Relaxed crystal structures

YAu2Zn9 (I41/amd), relaxed in r2SCAN:
{"group": "I4_1/amd", "origin": 2, "cell": {"a": 10.598, "c": 6.838}, "sites": [["Y", "4a", 0, 0.75, 0.125], ["Au", "8d", 0, 0, 0.5], ["Zn", "4b", 0, 0.25, 0.375], ["Zn", "32i", 0.121, 0.0421, 0.172]]}

YAuSi (P63mc), relaxed in PBEsol:
{"group": "P6_3mc", "cell": {"a": 4.257, "c": 7.623}, "sites": [["Y", "2a", 0, 0, 0], ["Au", "2b", "1/3", "2/3", 0.2364], ["Si", "2b", "1/3", "2/3", 0.7705]]}

Y2Au2Sn (P42/mnm), relaxed in r2SCAN:
{"group": "P4_2/mnm", "cell": {"a": 7.863, "c": 7.554}, "sites": [["Y", "4f", 0.1611, 0.1611, 0], ["Y", "4g", 0.3192, 0.6808, 0], ["Au", "8j", 0.3729, 0.3729, 0.2285], ["Sn", "4d", 0, 0.5, 0.25]]}

YAuAl (Pnma), relaxed in r2SCAN:
{"group": "Pnma", "cell": {"a": 7.2, "b": 4.458, "c": 7.755}, "sites": [["Y", "4c", 0.0071, 0.25, 0.2005], ["Au", "4c", 0.2884, 0.25, 0.9078], ["Al", "4c", 0.1769, 0.25, 0.5798]]}

YAuGa (Pnma), relaxed in r2SCAN:
{"group": "Pnma", "cell": {"a": 7.14, "b": 4.472, "c": 7.722}, "sites": [["Y", "4c", 0.002, 0.25, 0.2144], ["Au", "4c", 0.2873, 0.25, 0.9156], ["Ga", "4c", 0.1968, 0.25, 0.5854]]}
